Relaxed point defects in RuC4O4 (Ibam)

Each is one defect in a periodic cell, named by the atoms that it adds and removes. Nearby atoms may have rearranged, and its site needn't be the most stable one. Unless it was free, the lattice is the bulk crystal's, which may come from another functional.

N in place of one O atom (C40NO39Ru10, charge +1), relaxed in r2SCAN+rVV10:
90
Lattice="-3.384 6.9877 -8.5893 -3.384 -6.9877 -8.5893 -10.152 6.9877 2.8631" pbc="T T T"
O -11.438 4.171 -14.414
C -5.969 -1.761 -14.323
Ru -6.791 -0.002 -14.325
C -7.627 1.755 -14.294
O -8.124 2.791 -14.272
O -14.126 5.643 -14.309
C -15.154 6.158 -14.314
O -12.958 5.646 -11.558
C -7.548 -1.771 -11.455
C -4.982 -0.846 -11.506
Ru -6.735 -0.007 -11.453
O -8.869 4.179 -11.512
C -9.354 5.219 -11.482
C -11.926 6.147 -11.502
O -4.707 -4.198 -11.386
C -8.481 0.823 -11.43
O -9.519 1.32 -11.406
C -5.913 1.752 -11.431
O -12.158 2.847 -11.366
O -5.423 2.793 -11.417
Ru -10.174 6.982 -11.436
C -15.198 7.825 -11.42
O -14.162 8.325 -11.385
O -14.103 5.64 -8.716
O -7.319 5.619 -8.656
O -5.623 -2.864 -8.625
C -6.003 -1.782 -8.613
O -9.574 -1.315 -8.63
C -8.533 -0.821 -8.611
Ru -6.79 0.005 -8.585
C -5.048 0.882 -8.589
O -4.067 1.477 -8.582
C -7.606 1.763 -8.586
O -8.094 2.805 -8.585
O -11.404 4.214 -8.646
O -4.699 4.227 -8.556
C -10.92 5.251 -8.6
C -4.194 5.259 -8.576
C -8.338 6.146 -8.621
Ru -10.078 7.009 -8.569
C -11.84 7.826 -8.571
O -12.879 8.311 -8.582
C -9.264 8.782 -8.617
C -11.801 0.84 -8.532
O -10.775 1.354 -8.483
C -7.56 -1.78 -5.784
C -5.913 1.74 -5.751
O -5.427 2.782 -5.766
O -8.972 4.178 -5.751
N -13.16 5.683 -5.77
O -3.944 -1.354 -5.695
C -4.979 -0.858 -5.725
Ru -13.512 0.021 -5.738
Ru -6.735 -0.021 -5.719
C -8.482 0.811 -5.727
O -9.519 1.307 -5.723
O -2.723 1.315 -5.704
C -12.661 1.777 -5.679
C -9.452 5.22 -5.739
O -6.184 5.629 -5.728
C -5.153 6.14 -5.728
C -12.087 6.151 -5.744
Ru -10.231 6.997 -5.727
C -8.494 7.792 -5.709
O -7.445 8.274 -5.694
C -11.045 8.763 -5.714
O -11.51 9.812 -5.706
O -12.135 2.796 -5.633
C -5.039 0.821 -2.898
O -4 1.312 -2.93
C -7.607 1.76 -2.879
O -8.087 2.803 -2.899
O -4.644 4.171 -2.87
C -10.902 5.261 -2.867
C -8.325 6.153 -2.855
Ru -10.064 7.021 -2.886
C -11.829 7.831 -2.863
O -12.252 11.171 -2.866
O -2.788 -1.353 -2.825
C -1.754 -0.853 -2.848
O -11.385 4.223 -2.833
O -7.311 5.616 -2.844
C -9.247 8.791 -2.815
O -5.412 2.84 -0.057
C -1.728 0.845 0.015
O -2.779 1.312 0.032
O -8.843 4.178 0.033
C -9.33 5.218 0.016
Ru -10.158 6.977 -0.019
C -10.987 8.739 0.036

N in place of one O atom (C40NO39Ru10, charge -1), loosely relaxed in r2SCAN+rVV10:
90
Lattice="-3.384 6.9877 -8.5893 -3.384 -6.9877 -8.5893 -10.152 6.9877 2.8631" pbc="T T T"
C -5.957 -1.753 -14.359
C -7.601 1.754 -14.387
O -8.093 2.793 -14.429
O -11.446 4.187 -14.355
Ru -6.779 -0.008 -14.308
O -14.121 5.739 -14.338
C -15.195 6.164 -14.325
C -7.593 -1.753 -11.472
C -5.028 -0.835 -11.5
C -8.514 0.837 -11.463
O -9.549 1.344 -11.474
C -5.951 1.759 -11.474
O -5.468 2.804 -11.498
O -8.83 4.189 -11.478
C -9.315 5.233 -11.466
O -12.917 5.632 -11.503
C -11.887 6.145 -11.485
C -15.18 7.807 -11.512
O -14.136 8.29 -11.534
Ru -6.773 0.001 -11.431
O -12.215 2.796 -11.393
O -4.672 -4.196 -11.321
O -11.46 4.179 -8.68
O -14.143 5.652 -8.686
O -5.501 -2.791 -8.631
C -5.958 -1.738 -8.608
O -9.532 -1.349 -8.635
C -8.507 -0.823 -8.605
Ru -6.772 0.03 -8.576
C -5.03 0.874 -8.578
O -3.995 1.38 -8.571
C -7.6 1.782 -8.592
O -8.092 2.823 -8.608
O -4.734 4.141 -8.615
C -10.985 5.224 -8.631
C -4.234 5.187 -8.6
O -7.39 5.648 -8.564
C -8.424 6.154 -8.574
Ru -3.437 6.905 -8.586
Ru -10.168 6.99 -8.594
C -11.913 7.818 -8.579
O -12.95 8.319 -8.571
C -9.347 8.742 -8.569
C -11.777 0.823 -8.524
O -10.739 1.318 -8.491
C -7.556 -1.766 -5.751
O -6.173 5.646 -5.784
C -5.136 6.15 -5.752
O -3.935 -1.365 -5.721
C -4.972 -0.863 -5.728
Ru -6.712 -0.022 -5.72
C -8.451 0.84 -5.728
O -2.767 1.328 -5.662
O -9.468 1.373 -5.732
C -5.895 1.738 -5.712
C -12.726 1.812 -5.721
O -5.425 2.789 -5.701
N -12.223 2.87 -5.713
O -8.847 4.173 -5.704
C -9.362 5.2 -5.718
O -13.02 5.742 -5.741
C -11.953 6.168 -5.734
Ru -10.18 6.965 -5.743
C -8.44 7.794 -5.705
O -7.408 8.308 -5.678
C -10.973 8.731 -5.701
O -11.433 9.786 -5.677
Ru -6.76 -0.001 -2.867
O -4.695 4.191 -2.908
O -7.353 5.649 -2.861
C -8.39 6.154 -2.866
Ru -10.135 6.987 -2.881
O -12.233 11.181 -2.946
O -2.782 -1.317 -2.818
C -1.737 -0.829 -2.843
C -5.019 0.843 -2.845
O -3.988 1.356 -2.832
C -7.588 1.752 -2.848
O -8.074 2.796 -2.827
C -10.947 5.218 -2.815
C -11.88 7.817 -2.829
C -9.319 8.74 -2.833
O -11.415 4.171 -2.749
C -1.767 0.796 0.008
O -2.783 1.346 0.013
O -5.474 2.798 0.032
C -9.322 5.224 0.025
Ru -10.143 6.975 0
O -8.832 4.18 0.052
C -10.956 8.737 0.082

Na in place of one Ru atom (C40NaO40Ru9, charge +1), relaxed in r2SCAN+rVV10:
90
Lattice="-3.384 6.9877 -8.5893 -3.384 -6.9877 -8.5893 -10.152 6.9877 2.8631" pbc="T T T"
O -11.229 4.195 -14.237
C -5.975 -1.691 -14.085
C -14.715 6.064 -14.104
Ru -6.729 0.088 -13.956
C -7.502 1.863 -13.961
O -7.951 2.928 -14.017
O -13.854 5.367 -13.863
O -14.13 8.346 -11.659
O -9.122 4.035 -11.469
O -5.369 2.592 -11.393
C -9.5 5.119 -11.415
C -15.158 7.86 -11.408
C -7.583 -1.912 -11.277
C -5.045 -1.106 -11.269
C -5.878 1.556 -11.316
O -12.212 2.721 -11.332
C -11.97 6.142 -11.258
Ru -10.197 6.929 -11.313
Ru -6.738 -0.169 -11.156
C -8.478 0.672 -11.221
O -9.528 1.149 -11.23
O -12.998 5.633 -11.18
C -4.035 5.555 -9.613
O -7.265 5.817 -8.962
O -11.187 4.033 -8.846
C -8.314 6.226 -8.711
O -5.37 -2.59 -8.554
O -8.255 2.858 -8.623
O -4.241 5.026 -8.617
C -10.781 5.09 -8.643
C -11.931 7.566 -8.551
O -13.01 7.961 -8.619
C -9.532 8.753 -8.582
C -5.913 -1.575 -8.487
C -12.161 0.276 -8.48
C -5.146 1.105 -8.453
O -4.183 1.733 -8.528
C -7.724 1.842 -8.503
O -14.233 5.254 -8.493
Ru -10.116 6.906 -8.473
O -9.555 -1.299 -8.425
C -8.526 -0.776 -8.394
Ru -6.823 0.132 -8.359
O -11.229 0.94 -8.447
O -11.569 3.582 -6.156
O -6.05 5.874 -6.231
O -3.938 -1.165 -6.072
C -12.211 2.666 -6.006
O -11.436 9.853 -6.049
O -9.501 1.345 -5.866
O -2.69 1.425 -5.893
O -8.715 4.354 -5.939
O -12.969 6.05 -5.891
C -5.042 6.322 -5.867
C -4.963 -0.701 -5.817
C -9.236 5.371 -5.822
C -11.879 6.402 -5.779
C -10.908 8.854 -5.828
C -8.461 0.868 -5.712
C -7.438 -1.718 -5.592
O -5.458 2.91 -5.575
Ru -10.087 7.115 -5.613
Ru -6.708 0.076 -5.546
C -5.925 1.86 -5.547
C -8.322 7.925 -5.525
O -7.286 8.41 -5.428
Na -13.346 0.613 -5.263
O -3.109 -1.85 -3.561
O -11.499 4.194 -3.354
C -2.073 -1.435 -3.329
O -8.015 2.761 -3.117
C -10.996 5.205 -3.138
O -7.383 5.586 -3.128
C -8.406 6.075 -2.952
C -7.567 1.719 -2.924
C -11.856 7.836 -2.913
C -5.024 0.647 -2.799
O -3.932 1.019 -2.839
O -1.361 2.239 -2.769
O -4.673 4.028 -2.777
Ru -10.154 6.91 -2.746
C -9.308 8.668 -2.7
O -12.3 11.221 -2.722
O -8.91 3.71 -0.631
C -9.524 4.647 -0.418
O -5.865 2.876 -0.083
Ru -10.485 6.291 0.067
C -11.213 8.123 0.081
C -2.179 1.443 0.207
O -3.247 1.784 0.366

Na in place of one Ru atom (C40NaO40Ru9, charge +3), loosely relaxed in r2SCAN+rVV10:
90
Lattice="-3.384 6.9877 -8.5893 -3.384 -6.9877 -8.5893 -10.152 6.9877 2.8631" pbc="T T T"
O -11.081 4.084 -14.353
C -5.954 -1.742 -14.25
Ru -6.787 0.024 -14.301
C -14.707 5.748 -14.269
C -7.617 1.8 -14.227
O -8.086 2.841 -14.156
O -13.699 5.241 -14.193
O -12.225 2.835 -11.688
O -4.702 -4.181 -11.573
Ru -6.811 -0.003 -11.45
O -8.848 4.184 -11.468
C -9.331 5.226 -11.471
C -5.062 -0.855 -11.37
C -8.561 0.84 -11.351
C -5.995 1.762 -11.359
O -12.947 5.688 -11.387
C -11.903 6.17 -11.439
C -15.178 7.861 -11.404
O -14.15 8.364 -11.382
C -7.625 -1.776 -11.332
O -9.59 1.343 -11.294
O -5.523 2.805 -11.306
O -11.525 4.153 -8.695
C -11.05 5.199 -8.658
O -7.433 5.779 -8.689
C -8.496 6.22 -8.658
Ru -6.776 0.011 -8.584
C -5.015 0.822 -8.554
C -11.782 0.86 -8.62
O -10.76 1.374 -8.583
C -4.585 4.742 -8.566
Ru -10.276 6.983 -8.608
C -12.037 7.79 -8.629
O -13.068 8.299 -8.632
C -9.559 8.795 -8.612
O -5.393 -2.75 -8.478
C -5.925 -1.732 -8.529
O -9.587 -1.267 -8.489
C -8.536 -0.802 -8.525
O -3.967 1.293 -8.533
C -7.604 1.778 -8.527
O -8.096 2.814 -8.493
O -5.204 3.798 -8.509
O -14.194 5.611 -8.466
O -2.724 1.395 -5.867
O -8.832 4.168 -5.858
O -11.546 9.725 -5.905
C -12.332 2.203 -5.755
O -11.733 3.162 -5.765
C -9.323 5.204 -5.823
O -12.96 5.675 -5.795
C -11.914 6.151 -5.785
Ru -10.155 6.969 -5.762
C -8.394 7.785 -5.79
O -7.342 8.25 -5.782
C -11.01 8.711 -5.841
C -7.333 -1.816 -5.744
O -3.84 -1.302 -5.717
C -4.872 -0.793 -5.723
Ru -6.64 -0.001 -5.731
C -8.421 0.754 -5.693
O -9.488 1.187 -5.663
C -5.871 1.787 -5.67
O -6.167 5.617 -5.746
C -5.152 6.144 -5.724
O -5.399 2.833 -5.608
O -2.78 -1.367 -2.957
O -11.399 4.19 -3.005
C -10.926 5.235 -2.975
O -7.331 5.653 -3.025
C -8.36 6.157 -2.986
C -11.859 7.855 -2.976
C -9.3 8.777 -3.018
C -1.757 -0.853 -2.945
Ru -6.764 0.005 -2.868
C -5.009 0.832 -2.872
O -3.966 1.319 -2.875
C -7.581 1.772 -2.894
O -8.069 2.812 -2.9
Ru -10.109 7.003 -2.914
O -4.706 4.168 -2.655
O -12.237 11.197 -2.748
O -8.849 4.176 -0.171
C -9.321 5.217 -0.113
Ru -10.149 6.99 -0.061
C -10.986 8.758 -0.092
C -2.146 1.171 -0.02
O -3.156 1.682 -0.011
O -5.795 2.891 -0.01
Na -10.117 6.947 2.831

Na in place of one Ru atom (C40NaO40Ru9, atomic moments summing to 0.6 μB), loosely relaxed in r2SCAN+rVV10:
90
Lattice="-3.384 6.9877 -8.5893 -3.384 -6.9877 -8.5893 -10.152 6.9877 2.8631" pbc="T T T"
O -8.063 2.82 -14.351
O -11.096 4.085 -14.37
O -13.703 5.308 -14.376
C -5.96 -1.742 -14.306
C -7.591 1.769 -14.282
C -14.725 5.798 -14.343
Ru -6.781 0.011 -14.198
O -12.215 2.819 -11.478
O -5.537 2.805 -11.488
O -8.832 4.192 -11.458
C -9.321 5.233 -11.454
O -12.93 5.645 -11.49
C -11.893 6.147 -11.483
O -14.144 8.315 -11.53
O -4.671 -4.201 -11.387
C -7.616 -1.769 -11.402
C -5.063 -0.852 -11.425
Ru -6.805 -0.008 -11.366
C -8.549 0.834 -11.383
O -9.58 1.347 -11.404
C -6.001 1.754 -11.428
Ru -10.15 6.987 -11.445
C -15.187 7.824 -11.447
O -5.415 -2.751 -8.591
C -5.925 -1.719 -8.566
O -9.555 -1.278 -8.647
C -8.511 -0.794 -8.586
C -11.787 0.831 -8.573
C -5.005 0.835 -8.56
O -3.954 1.307 -8.574
O -5.187 3.82 -8.642
O -11.532 4.163 -8.631
C -4.545 4.754 -8.612
C -11.065 5.215 -8.631
O -14.187 5.619 -8.617
O -7.468 5.758 -8.606
C -8.524 6.22 -8.614
Ru -10.297 6.995 -8.608
C -12.051 7.802 -8.624
O -13.082 8.315 -8.622
C -9.578 8.796 -8.577
Ru -6.759 0.026 -8.529
O -10.76 1.351 -8.471
C -7.593 1.781 -8.536
O -8.094 2.817 -8.547
O -8.821 4.162 -5.763
C -9.323 5.197 -5.78
O -6.157 5.628 -5.84
C -11.915 6.142 -5.762
Ru -10.16 6.95 -5.785
C -10.995 8.696 -5.756
C -7.332 -1.818 -5.743
O -3.832 -1.329 -5.689
C -4.865 -0.819 -5.693
Ru -6.624 -0.018 -5.693
C -8.394 0.757 -5.699
O -9.451 1.216 -5.7
O -2.731 1.371 -5.707
C -5.854 1.765 -5.694
C -12.364 2.228 -5.707
O -5.389 2.818 -5.696
O -11.726 3.165 -5.681
O -12.967 5.67 -5.748
C -5.132 6.152 -5.741
C -8.406 7.77 -5.74
O -7.362 8.253 -5.685
O -11.507 9.727 -5.729
Ru -10.113 6.997 -2.96
C -1.73 -0.834 -2.864
C -7.594 1.755 -2.864
O -8.084 2.796 -2.852
C -10.917 5.232 -2.89
O -7.337 5.642 -2.919
C -8.369 6.154 -2.939
C -11.855 7.842 -2.897
C -9.302 8.757 -2.921
O -12.24 11.191 -2.938
O -2.773 -1.324 -2.775
C -5.023 0.84 -2.848
O -3.988 1.344 -2.845
O -11.38 4.18 -2.83
O -4.703 4.169 -2.845
Ru -10.134 6.976 -0.145
C -2.18 1.172 0.016
O -3.203 1.659 0.035
O -8.855 4.164 0.029
C -9.325 5.216 -0.038
C -10.953 8.73 -0.015
O -5.81 2.893 0.053
Na -10.142 6.981 2.857

Zn in place of one C atom (C39O40Ru10Zn, charge -2), loosely relaxed in r2SCAN+rVV10:
90
Lattice="-3.384 6.9877 -8.5893 -3.384 -6.9877 -8.5893 -10.152 6.9877 2.8631" pbc="T T T"
C -5.907 -1.635 -14.457
O -8.139 2.856 -14.366
O -11.545 4.276 -14.387
Ru -6.686 0.133 -14.286
C -7.563 1.858 -14.336
O -4.74 -4.165 -11.59
O -12.908 5.582 -11.56
C -7.618 -1.749 -11.468
C -5.063 -0.854 -11.543
C -8.537 0.834 -11.483
O -9.575 1.333 -11.516
O -12.356 2.676 -11.547
C -11.884 6.108 -11.523
Ru -6.795 0.001 -11.431
C -5.97 1.754 -11.377
O -8.819 4.178 -11.376
C -9.316 5.218 -11.417
C -15.075 7.902 -11.42
O -14.001 8.324 -11.416
O -5.488 2.799 -11.336
O -11.543 4.054 -8.78
O -14.199 5.604 -8.786
O -5.451 -2.765 -8.661
O -9.551 -1.403 -8.702
C -11.038 5.086 -8.687
Ru -3.432 -6.823 -8.585
C -5.948 -1.73 -8.622
C -8.534 -0.864 -8.64
Ru -6.813 0.004 -8.573
C -11.789 0.833 -8.593
C -5.075 0.872 -8.551
O -10.723 1.277 -8.586
C -7.639 1.752 -8.591
O -8.115 2.802 -8.609
O -4.601 4.338 -8.575
C -4.162 5.414 -8.569
Ru -10.229 6.845 -8.618
O -4.072 1.426 -8.526
C -8.454 6.082 -8.501
C -11.97 7.661 -8.452
C -9.465 8.621 -8.521
O -7.383 5.662 -8.442
O -12.985 8.202 -8.367
C -7.654 -1.679 -5.775
O -10.731 -0.959 -5.839
C -11.789 -0.478 -5.782
O -2.812 1.25 -5.829
O -12.963 5.625 -5.78
O -6.037 5.708 -5.803
C -5.031 6.263 -5.764
Ru -10.046 6.609 -5.75
C -5.064 -0.834 -5.681
Ru -6.782 0.054 -5.731
C -8.493 0.964 -5.695
O -9.491 1.536 -5.668
C -5.91 1.787 -5.71
Zn -12.595 2.475 -5.735
O -5.389 2.813 -5.692
O -11.449 3.975 -5.704
O -8.346 4.043 -5.66
C -9.026 4.976 -5.698
C -11.776 5.276 -5.738
C -8.457 7.657 -5.728
C -11.051 8.261 -5.704
O -7.471 8.274 -5.718
O -11.517 9.32 -5.686
O -4.048 -1.372 -5.613
O -12.256 11.274 -3.122
O -7.391 5.613 -2.987
Ru -6.766 -0.025 -2.888
C -5.035 0.83 -2.873
O -4.012 1.361 -2.884
O -4.721 4.195 -2.891
C -8.46 6.049 -2.938
Ru -10.219 6.841 -2.867
C -11.951 7.685 -2.945
C -9.429 8.605 -2.924
C -1.753 -0.779 -2.773
O -2.785 -1.293 -2.715
C -7.575 1.727 -2.711
C -11.052 5.099 -2.734
O -8.032 2.777 -2.585
O -11.57 4.076 -2.615
O -2.807 1.523 -0.054
C -10.991 8.781 -0.082
C -1.744 1.057 -0.02
Ru -10.165 7.035 -0.018
O -5.647 2.699 0.117
O -8.922 4.21 0.124
C -9.373 5.269 0.075

Zn in place of one C atom (C39O40Ru10Zn), loosely relaxed in r2SCAN+rVV10:
90
Lattice="-3.384 6.9877 -8.5893 -3.384 -6.9877 -8.5893 -10.152 6.9877 2.8631" pbc="T T T"
O -14.327 5.2 -14.815
C -5.682 -1.433 -14.369
Ru -6.361 0.393 -14.368
O -11.546 4.201 -14.419
C -7.296 2.092 -14.31
O -7.928 3.051 -14.276
O -4.748 -4.202 -11.582
C -7.534 -1.661 -11.62
C -8.485 0.915 -11.577
O -9.531 1.388 -11.613
Ru -6.724 0.099 -11.491
C -9.422 5.229 -11.467
O -12.984 5.786 -11.458
C -4.983 -0.743 -11.383
O -9.005 4.159 -11.425
C -11.927 6.248 -11.449
C -5.916 1.847 -11.229
O -12.236 2.818 -11.222
O -5.423 2.871 -11.059
C -14.831 8.15 -10.962
O -13.822 8.588 -10.606
O -9.668 -1.369 -8.787
Ru -3.498 6.649 -8.769
C -8.655 -0.834 -8.734
O -11.457 4.25 -8.654
C -10.958 5.285 -8.655
C -9.255 8.769 -8.664
O -5.606 -2.808 -8.605
C -6.095 -1.767 -8.631
Ru -6.902 0.001 -8.62
C -7.751 1.757 -8.584
O -7.383 5.59 -8.566
C -8.391 6.143 -8.614
Ru -10.104 7.029 -8.62
C -5.121 0.752 -8.481
O -8.262 2.785 -8.541
C -4.387 5.023 -8.492
O -14.103 5.741 -8.453
O -11.047 1.214 -8.358
O -4.888 3.989 -8.351
O -4.045 1.137 -8.348
C -11.806 7.891 -8.325
O -12.801 8.397 -8.043
C -12.15 0.956 -7.936
O -12.514 1.394 -6.645
C -11.98 12.678 -6.11
O -5.748 6.002 -5.91
C -4.725 6.53 -5.947
C -7.735 -1.72 -5.818
O -4.14 -1.123 -5.813
C -5.201 -0.685 -5.785
Ru -6.995 0.075 -5.784
O -12.728 5.397 -5.765
C -11.734 5.981 -5.775
Ru -10.038 6.913 -5.763
C -8.332 7.837 -5.805
O -7.328 8.399 -5.84
C -6.198 1.858 -5.747
O -5.713 2.897 -5.694
O -8.641 4.161 -5.667
C -9.143 5.198 -5.724
O -2.728 1.41 -5.637
C -8.71 0.815 -5.504
C -10.94 8.612 -5.54
O -11.502 9.604 -5.385
O -9.751 1.276 -5.221
Zn -11.845 1.245 -4.875
C -2.03 -0.982 -3.064
O -11.392 4.191 -3.075
O -4.629 4.283 -3.072
O -3.085 -1.468 -3.039
C -10.918 5.243 -2.995
Ru -6.784 0.03 -2.923
C -5.03 0.852 -2.935
O -4.017 1.394 -2.946
O -7.303 5.739 -2.905
C -8.354 6.207 -2.867
Ru -10.125 6.999 -2.895
O -12.163 11.431 -2.914
C -7.514 1.826 -2.835
O -7.917 2.903 -2.825
C -11.865 7.856 -2.823
C -9.314 8.756 -2.719
O -8.962 4.213 -0.367
C -1.772 0.663 -0.252
O -2.756 1.261 -0.262
C -9.516 5.219 -0.244
O -5.371 2.818 -0.093
C -11.176 8.67 -0.074
Ru -10.499 6.865 -0.045

Zn in place of one C atom (C39O40Ru10Zn, charge +2), relaxed in r2SCAN+rVV10:
90
Lattice="-3.384 6.9877 -8.5893 -3.384 -6.9877 -8.5893 -10.152 6.9877 2.8631" pbc="T T T"
Ru -6.479 0.211 -14.509
C -7.399 1.936 -14.521
O -7.979 2.923 -14.488
O -11.501 4.169 -14.466
O -14.36 5.153 -14.495
C -5.71 -1.583 -14.367
O -9.517 1.456 -11.754
O -12.324 2.89 -11.793
C -8.484 0.964 -11.664
O -4.717 -3.971 -11.577
Ru -6.726 0.141 -11.573
C -7.536 -1.63 -11.501
O -8.784 4.281 -11.476
C -9.307 5.305 -11.473
O -12.964 5.808 -11.493
C -11.904 6.26 -11.462
C -4.977 -0.674 -11.376
C -5.957 1.909 -11.295
O -5.509 2.949 -11.112
C -14.985 8.042 -11.076
O -14.004 8.528 -10.705
O -10.623 1.566 -9.165
C -11.648 1.107 -8.956
O -5.643 -2.87 -8.655
C -6.092 -1.813 -8.659
C -8.611 -0.762 -8.659
Ru -6.83 -0.013 -8.666
O -11.565 4.263 -8.74
C -11.052 5.291 -8.666
Ru -3.642 6.398 -8.705
O -9.667 -1.22 -8.628
C -7.581 1.782 -8.58
O -7.436 5.616 -8.614
C -8.461 6.138 -8.598
Ru -10.181 7.021 -8.56
C -5.241 7.515 -8.562
C -9.326 8.771 -8.592
C -5.02 0.66 -8.479
O -8.05 2.828 -8.521
C -4.548 4.771 -8.382
O -14.094 5.831 -8.396
C -11.882 7.938 -8.371
O -3.927 0.987 -8.343
O -5.075 3.756 -8.233
O -12.859 8.515 -8.189
O -12.824 1.086 -6.562
O -7.418 8.283 -5.873
C -12.062 12.513 -5.876
C -7.715 -1.745 -5.831
Ru -7.001 0.065 -5.763
C -4.843 6.324 -5.761
C -8.431 7.747 -5.793
O -4.146 -1.17 -5.687
C -5.198 -0.71 -5.717
O -8.728 4.072 -5.738
C -9.233 5.106 -5.715
O -12.767 5.202 -5.738
C -11.813 5.845 -5.711
O -5.868 5.821 -5.655
Ru -10.136 6.826 -5.665
C -8.742 0.773 -5.576
O -2.797 1.415 -5.61
C -6.204 1.844 -5.649
C -11.067 8.529 -5.604
O -5.714 2.873 -5.522
O -11.631 9.527 -5.54
O -9.826 1.195 -5.393
Zn -11.869 1.12 -4.974
O -7.362 5.77 -3.036
C -9.384 8.833 -3.031
O -2.567 -1.155 -2.928
Ru -6.764 0.072 -2.867
O -11.451 4.256 -2.937
C -8.401 6.25 -2.935
C -1.561 -0.613 -2.8
C -5.009 0.902 -2.826
O -3.973 1.4 -2.776
C -7.559 1.844 -2.798
O -8.015 2.898 -2.772
O -4.628 4.316 -2.832
C -10.968 5.297 -2.848
Ru -10.16 7.062 -2.773
C -11.924 7.888 -2.761
O -12.105 11.314 -2.822
O -8.887 4.414 -0.264
C -9.238 5.493 -0.094
O -5.456 2.824 -0.048
C -10.925 9.014 -0.04
O -2.75 1.24 0.096
Ru -9.988 7.278 0.103

Zn in place of one C atom (C39O40Ru10Zn, charge -1, atomic moments summing to 0.8 μB), relaxed in r2SCAN+rVV10:
90
Lattice="-3.384 6.9877 -8.5893 -3.384 -6.9877 -8.5893 -10.152 6.9877 2.8631" pbc="T T T"
C -5.931 -1.638 -14.45
C -7.619 1.843 -14.355
O -8.175 2.853 -14.393
O -11.466 4.215 -14.427
Ru -6.74 0.118 -14.293
O -12.238 2.829 -11.67
O -4.734 -4.167 -11.554
O -12.956 5.687 -11.601
C -7.582 -1.746 -11.46
C -5.027 -0.858 -11.491
C -8.496 0.848 -11.469
O -9.533 1.35 -11.51
C -11.914 6.171 -11.534
Ru -6.756 0.006 -11.423
C -5.931 1.763 -11.422
O -5.451 2.809 -11.434
O -8.835 4.196 -11.439
C -9.333 5.234 -11.438
Ru -10.162 6.987 -11.436
C -15.145 7.929 -11.407
O -14.093 8.4 -11.368
O -11.464 4.045 -9.079
C -11.003 5.072 -8.839
O -5.348 -2.755 -8.691
O -14.162 5.59 -8.682
C -5.885 -1.738 -8.625
O -9.51 -1.44 -8.595
C -8.494 -0.897 -8.581
Ru -6.773 -0.016 -8.562
C -11.782 0.817 -8.568
C -7.618 1.729 -8.586
O -8.106 2.772 -8.609
O -4.695 4.258 -8.551
C -4.229 5.322 -8.558
Ru -10.225 6.83 -8.578
C -9.446 8.604 -8.561
C -5.043 0.861 -8.524
O -10.712 1.251 -8.53
O -4.032 1.405 -8.493
C -8.451 6.061 -8.452
C -11.968 7.66 -8.492
O -7.384 5.635 -8.371
O -12.98 8.209 -8.446
O -11.659 3.947 -6.167
C -7.609 -1.726 -5.782
O -10.781 -1.099 -5.811
C -11.836 -0.617 -5.763
Zn -12.675 2.358 -5.845
C -11.846 5.187 -5.848
O -7.561 8.184 -5.759
C -11.106 8.293 -5.785
O -11.502 9.376 -5.813
Ru -6.787 0.032 -5.705
C -8.519 0.899 -5.675
O -2.744 1.351 -5.723
C -5.948 1.781 -5.707
O -5.44 2.814 -5.707
C -5.082 6.234 -5.683
Ru -10.162 6.591 -5.695
C -8.563 7.604 -5.708
C -5.042 -0.806 -5.623
O -9.533 1.443 -5.643
C -9.129 4.968 -5.611
O -6.093 5.686 -5.649
O -4.008 -1.302 -5.529
O -8.472 4.022 -5.549
O -12.877 5.687 -5.388
O -12.247 11.283 -3.105
C -9.315 8.767 -2.989
C -5.036 0.84 -2.856
O -4.007 1.355 -2.889
O -11.461 4.218 -2.85
O -4.685 4.198 -2.892
C -10.953 5.252 -2.862
Ru -10.116 6.996 -2.891
C -11.865 7.827 -2.886
C -1.759 -0.785 -2.756
C -8.373 6.164 -2.781
O -2.787 -1.296 -2.658
C -7.583 1.76 -2.73
O -7.339 5.661 -2.723
O -8.046 2.81 -2.642
C -10.988 8.777 -0.071
Ru -0.09 0.066 -0.001
C -1.778 0.976 -0.005
O -2.82 1.486 -0.025
O -5.611 2.675 0.004
Ru -10.164 7.026 -0.03
O -8.934 4.192 0.123
C -9.381 5.251 0.066
